Relaxed surfaces of VNbCu2Li4S8 (P-4m2)

Miller indices refer to the conventional cell with roughly a = 8.5 Å, c = 5.5 Å. A slab's termination, or an adsorbate's site, needn't be the most stable one. Unless it was free, the lattice is the bulk crystal's, which may come from another functional.

A (110) slab (8 Cu, 16 Li, 4 Nb, 32 S and 4 V atoms), relaxed in r2SCAN:
64
Lattice="10.8366 0 0 0 11.9896 0 0 0 26.8411" pbc="T T F"
Li 0 0 7.661
Li 5.418 5.995 7.748
S 4.013 1.368 9.065
S 1.304 4.765 9.13
S 9.533 7.225 9.13
S 6.823 10.621 9.065
S 9.56 1.322 9.153
S 1.277 10.668 9.153
S 6.624 4.709 9.26
S 4.212 7.281 9.26
Nb 5.418 0 10.241
V 0 5.995 10.327
Cu 2.708 0.054 10.437
Li 0.149 3.069 10.439
Li 10.687 8.92 10.439
Cu 8.128 11.935 10.437
Nb 0 0 10.535
Li 5.255 3.003 10.467
Cu 2.707 5.994 10.454
V 5.418 5.995 10.548
Cu 8.129 5.995 10.454
Li 5.582 8.986 10.467
S 6.691 1.322 11.628
S 9.63 4.705 11.614
S 1.206 7.284 11.614
S 4.145 10.668 11.628
S 1.347 1.307 11.828
S 4.13 4.78 11.779
S 6.707 7.209 11.779
S 9.489 10.683 11.828
Li 5.418 0 13.308
Li 0 5.995 13.277
Li 5.418 5.995 13.533
Li 0 0 13.564
S 1.347 4.688 15.013
S 9.489 7.302 15.013
S 4.13 1.215 15.063
S 6.707 10.775 15.063
S 9.63 1.29 15.227
S 6.691 4.673 15.213
S 4.145 7.317 15.213
S 1.206 10.7 15.227
V 5.418 0 16.293
Nb 0 5.995 16.306
Cu 2.707 0 16.387
Cu 8.129 0 16.387
Li 0.149 2.926 16.402
Li 5.255 2.991 16.374
Cu 2.708 5.941 16.404
Cu 8.128 6.049 16.404
Li 5.582 8.998 16.374
Li 10.687 9.064 16.402
V 0 0 16.515
Nb 5.418 5.995 16.6
S 6.624 1.286 17.581
S 4.212 10.703 17.581
S 1.304 1.23 17.711
S 9.56 4.673 17.688
S 1.277 7.317 17.688
S 9.533 10.76 17.711
S 4.013 4.626 17.776
S 6.823 7.363 17.776
Li 5.418 0 19.094
Li 0 5.995 19.18

A (110) slab (4 Cu, 8 Li, 2 Nb, 16 S and 2 V atoms), relaxed in r2SCAN with the first 14 atoms held:
32
Lattice="5.4183 0 0 0 11.9896 0 0 0 25.129" pbc="T T F"
Nb 0 0 10.423
Cu 2.709 0 10.423
Li 0 3.033 10.423
V 0 5.995 10.423
Cu 2.709 5.995 10.423
Li 0 8.956 10.423
S 1.32 1.321 11.744
S 4.169 4.742 11.676
S 1.25 7.248 11.676
S 4.098 10.669 11.744
Li 0 5.995 13.385
Li 0 0 13.456
S 1.32 4.674 15.097
S 4.098 7.316 15.097
Li 0 0 7.615
Li 0 5.995 7.709
S 4.095 1.313 9.038
S 1.323 10.676 9.038
S 1.266 4.711 9.115
S 4.153 7.279 9.115
S 4.171 1.282 15.032
S 1.247 10.707 15.032
V 0 0 16.307
Cu 2.709 0 16.28
Li 5.383 2.963 16.359
Nb 0 5.995 16.449
Cu 2.709 5.995 16.401
Li 0.035 9.027 16.359
S 1.262 1.224 17.515
S 4.156 10.766 17.515
S 4.055 4.637 17.65
S 1.363 7.352 17.65

A (100) slab (8 Cu, 16 Li, 4 Nb, 32 S and 4 V atoms), relaxed in r2SCAN with the first 32 atoms held:
64
Lattice="8.4779 0 0 0 10.8366 0 0 0 31.7358" pbc="T T F"
S 4.239 4.098 11.855
S 4.239 9.516 11.855
Nb 4.239 0 13.723
S 2.371 1.32 13.723
S 6.107 1.32 13.723
Cu 4.239 2.709 13.723
Nb 4.239 5.418 13.723
S 2.371 6.739 13.723
S 6.107 6.739 13.723
Cu 4.239 8.127 13.723
S 4.239 4.098 15.591
S 4.239 9.516 15.591
Li 2.094 0 15.868
Li 6.384 0 15.868
Li 2.094 5.418 15.868
Li 6.384 5.418 15.868
S 0 4.169 16.19
S 0 9.587 16.19
V 0 0 17.962
S 1.772 1.25 17.962
S 6.706 1.25 17.962
Cu 0 2.709 17.962
V 0 5.418 17.962
S 1.772 6.668 17.962
S 6.706 6.668 17.962
Cu 0 8.127 17.962
S 0 4.169 19.734
S 0 9.587 19.734
Li 2.094 0 20.056
Li 6.384 0 20.056
Li 2.094 5.418 20.056
Li 6.384 5.418 20.056
S 0.016 4.037 7.724
S 8.462 9.456 7.724
Li 2.223 4.784 7.982
Li 6.255 10.202 7.982
S 6.721 1.099 9.508
S 1.796 1.182 9.453
Cu 0.012 2.605 9.509
V 8.399 5.314 9.467
S 1.757 6.517 9.508
S 6.682 6.6 9.453
Cu 8.466 8.023 9.509
V 0.079 10.732 9.467
S 8.383 4.082 11.266
S 0.095 9.501 11.266
Li 2.098 0.019 11.579
Li 1.991 5.346 11.648
Li 6.38 5.437 11.579
Li 6.487 10.764 11.648
S 4.243 4.095 20.345
S 4.235 9.513 20.345
S 6.211 1.222 22.197
S 2.467 1.337 22.174
Cu 4.45 2.677 22.161
Nb 4.164 5.375 22.248
S 2.267 6.64 22.197
S 6.011 6.755 22.174
Cu 4.027 8.096 22.161
Nb 4.314 10.793 22.248
Li 6.552 5.166 23.858
Li 1.925 10.584 23.858
S 4.495 4.009 24.06
S 3.983 9.427 24.06
